Relaxed crystal structures

VO2 (P21/c), relaxed in r2SCAN:
{"group": "P2_1/c", "cell": {"a": 5.345, "b": 4.539, "c": 5.346, "beta": 115.87}, "sites": [["V", "4e", 0.2471, 0.008, 0.2304], ["O", "4e", 0.1027, 0.7031, 0.3971], ["O", "4e", 0.3999, 0.196, 0.5975]]}
